Relaxed structures from a DFT study of the aqueous equilibrium [TiF(H2O)5]²⁺ + F⁻ ⇌ [TiF2(H2O)4]⁺ + H2O

They can include metastable forms and fragments. Learned potentials proposed many of the starting structures.

A dissolved species (2 F, 8 H, 4 O and 1 Ti atoms, charge +1, doublet), relaxed in B3LYP-D4 in a continuum of water:
15
pbc="F F F"
Ti -0.097 -0.035 0.014
F 0.009 1.147 -1.411
F 0.021 -1.286 1.376
O -2.13 0.408 0.432
O 2.004 -0.522 -0.433
O -0.809 -1.596 -1.339
O 0.44 1.572 1.39
H -2.384 1.276 0.789
H -2.836 0.135 -0.177
H 2.538 0.186 -0.831
H 2.536 -0.864 0.305
H -0.561 -1.508 -2.275
H -0.59 -2.511 -1.096
H 0.865 1.311 2.224
H 0.991 2.289 1.032

A dissolved species (2 F, 6 H, 3 O and 1 Ti atoms, charge +1, doublet), relaxed in B3LYP-D4 in a continuum of water:
12
pbc="F F F"
Ti -0.111 -0.125 0.473
F 0.871 0.871 1.643
F -1.359 -1.42 0.842
O 1.36 -1.641 0.314
O -1.69 1.286 0.374
O 0.247 0.286 -1.5
H -0.208 0.958 -2.035
H -1.577 2.13 -0.094
H 2.172 -1.5 -0.201
H 1.608 -2.179 1.084
H 0.924 -0.137 -2.056
H -2.237 1.471 1.156

A dissolved species (2 F, 8 H, 4 O and 1 Ti atoms, charge +1, doublet), relaxed in B3LYP-D4 in a continuum of water:
15
pbc="F F F"
Ti -0.47 0.215 0.44
F -1.585 1.664 0.212
F -0.738 -0.489 2.145
O 1 -1.438 0.291
O 0.288 0.51 -1.581
O 1.096 1.476 1.174
O -1.921 -1.119 -0.384
H 1.385 -1.779 1.115
H 1.736 -1.353 -0.337
H 1.196 0.828 -1.712
H 0.147 -0.186 -2.245
H 0.879 2.194 1.793
H 1.752 1.836 0.555
H -2.856 -1.037 -0.132
H -1.909 -1.321 -1.334

A dissolved species (2 F, 8 H, 4 O and 1 Ti atoms, charge +1, doublet), relaxed in B3LYP-D4 in a continuum of water:
15
pbc="F F F"
Ti -0.258 -0.479 -0.355
F 0.619 -2.062 -0.735
F -1.946 -0.416 -1.107
O -0.706 1.526 0.465
O -0.984 -1.351 1.461
O 1.579 0.086 0.741
O 0.53 0.486 -2.098
H -0.565 1.674 1.415
H -1.586 1.887 0.269
H -1.229 -0.777 2.206
H -1.646 -2.062 1.431
H 1.911 0.994 0.643
H 2.351 -0.493 0.63
H 1.36 0.986 -2.028
H 0.57 0.003 -2.94

A dissolved species (2 F, 8 H, 4 O and 1 Ti atoms, charge +1, doublet), relaxed in B3LYP-D4 in a continuum of water:
15
pbc="F F F"
Ti -0.036 -0.047 -0.05
F -0.072 0.848 1.581
F -0.027 -0.672 -1.801
O 0.106 -1.965 0.835
O -0.232 1.944 -0.959
O -2.181 -0.238 -0.004
O 2.113 0.047 -0.071
H 0.916 -2.497 0.766
H -0.641 -2.587 0.815
H 0.26 2.106 -1.781
H -0.044 2.704 -0.384
H -2.587 -0.727 0.731
H -2.717 0.564 -0.122
H 2.536 0.912 -0.199
H 2.604 -0.39 0.645

A dissolved species (2 F, 8 H, 4 O and 1 Ti atoms, charge +1, doublet), relaxed in B3LYP-D4 in a continuum of water:
15
pbc="F F F"
Ti -0.015 0.009 -0.032
F 1.836 0.006 0.154
F -1.855 -0.231 -0.183
O 0.125 -2.17 0.162
O -0.144 2.114 -0.281
O -0.21 0.286 2.095
O 0.172 -0.192 -2.164
H 0.647 -2.523 0.902
H -0.714 -2.661 0.173
H 0.112 2.715 0.438
H 0.145 2.531 -1.11
H -0.483 -0.476 2.634
H -0.725 1.043 2.421
H 0.579 -0.997 -2.525
H 0.53 0.549 -2.681

A dissolved species with 12 outer waters (2 F, 32 H, 16 O and 1 Ti atoms, charge +1, doublet), relaxed in B3LYP-D4 in a continuum of water:
51
pbc="F F F"
Ti 1.075 -1.114 1.267
F 2.68 -1.49 2.102
F -0.649 -0.708 0.373
O 0.399 -3.122 1.466
O 1.658 0.883 0.866
O 0.142 -0.697 3.112
O 1.863 -1.646 -0.626
H -0.406 -3.233 2.029
H 0.265 -3.585 0.604
H 1.072 1.649 1.118
H 1.889 1.004 -0.092
H -0.538 -1.36 3.372
H -0.19 0.211 3.375
H 1.435 -2.419 -1.06
H 1.955 -0.888 -1.264
O -3.116 -1.264 1.475
H -3.488 -0.466 1.88
H -2.269 -0.974 1.076
O -0.166 1.599 -2.977
H -0.721 1.693 -2.171
H -0.518 0.793 -3.425
O -1.55 1.68 -0.547
H -1.285 0.794 -0.214
H -2.519 1.679 -0.545
O -1.084 -0.754 -4.105
H -1.903 -0.644 -4.611
H -1.348 -1.253 -3.295
O -1.649 -2.088 -1.755
H -2.579 -2.289 -1.569
H -1.34 -1.546 -0.996
O 0.328 -3.851 -1.154
H -0.478 -3.399 -1.502
H 0.427 -4.678 -1.649
O 4.435 1.428 -3.1
H 4.504 2.373 -3.307
H 4.527 0.985 -3.959
O -0.048 2.871 1.409
H -0.685 2.632 0.697
H 0.241 3.802 1.247
O -1.657 -2.778 3.19
H -2.104 -3.324 3.853
H -2.36 -2.316 2.668
O 2.107 0.73 -1.79
H 1.316 1.074 -2.285
H 2.912 1.007 -2.286
O 0.842 5.443 1.046
H 0.161 6.115 1.214
H 1.141 5.623 0.14
O -0.641 1.745 3.787
H -0.495 2.252 2.948
H -1.589 1.818 3.973

A dissolved species with 12 outer waters (2 F, 32 H, 16 O and 1 Ti atoms, charge +1, doublet), relaxed in B3LYP-D4 in a continuum of water:
51
pbc="F F F"
Ti -0.244 0.642 -1.06
F 1.325 0.797 -0.003
F -1.894 0.409 -1.958
O -0.382 -1.35 -0.238
O 0.05 2.58 -1.857
O -1.404 1.556 0.501
O 0.847 -0.11 -2.681
H -0.412 -1.403 0.75
H -1.088 -1.963 -0.567
H 0.338 3.297 -1.222
H 0.623 2.621 -2.656
H -0.945 2.163 1.134
H -1.985 0.971 1.051
H 0.783 -1.025 -3.083
H 1.167 0.53 -3.355
O 3.628 0.333 4.002
H 4.373 0.851 3.661
H 3.891 -0.61 3.878
O -0.477 -1.31 2.488
H -0.243 -2.09 3.013
H 0.202 -0.613 2.694
O 0.676 -2.516 -3.749
H -0.28 -2.784 -3.772
H 1.113 -3.176 -3.189
O 0.837 4.368 -0.047
H 0.566 3.989 0.823
H 0.394 5.229 -0.099
O -2.886 -0.179 1.974
H -2.097 -0.671 2.309
H -3.35 0.161 2.754
O -3.944 -0.749 -0.556
H -3.673 -0.562 0.37
H -3.309 -0.23 -1.095
O -1.973 -3.085 -3.775
H -2.214 -3.093 -2.816
H -2.215 -3.962 -4.109
O 1.288 0.731 2.67
H 1.464 0.715 1.702
H 2.161 0.607 3.123
O -2.437 -2.913 -1.089
H -3.125 -2.23 -0.863
H -2.651 -3.701 -0.567
O 0.016 3.076 2.252
H 0.536 2.304 2.596
H -0.415 3.487 3.016
O 1.556 2.12 -4.123
H 1.17 2.326 -4.989
H 2.49 2.372 -4.191
O 4.297 -2.327 3.668
H 3.879 -2.709 2.879
H 3.973 -2.873 4.402
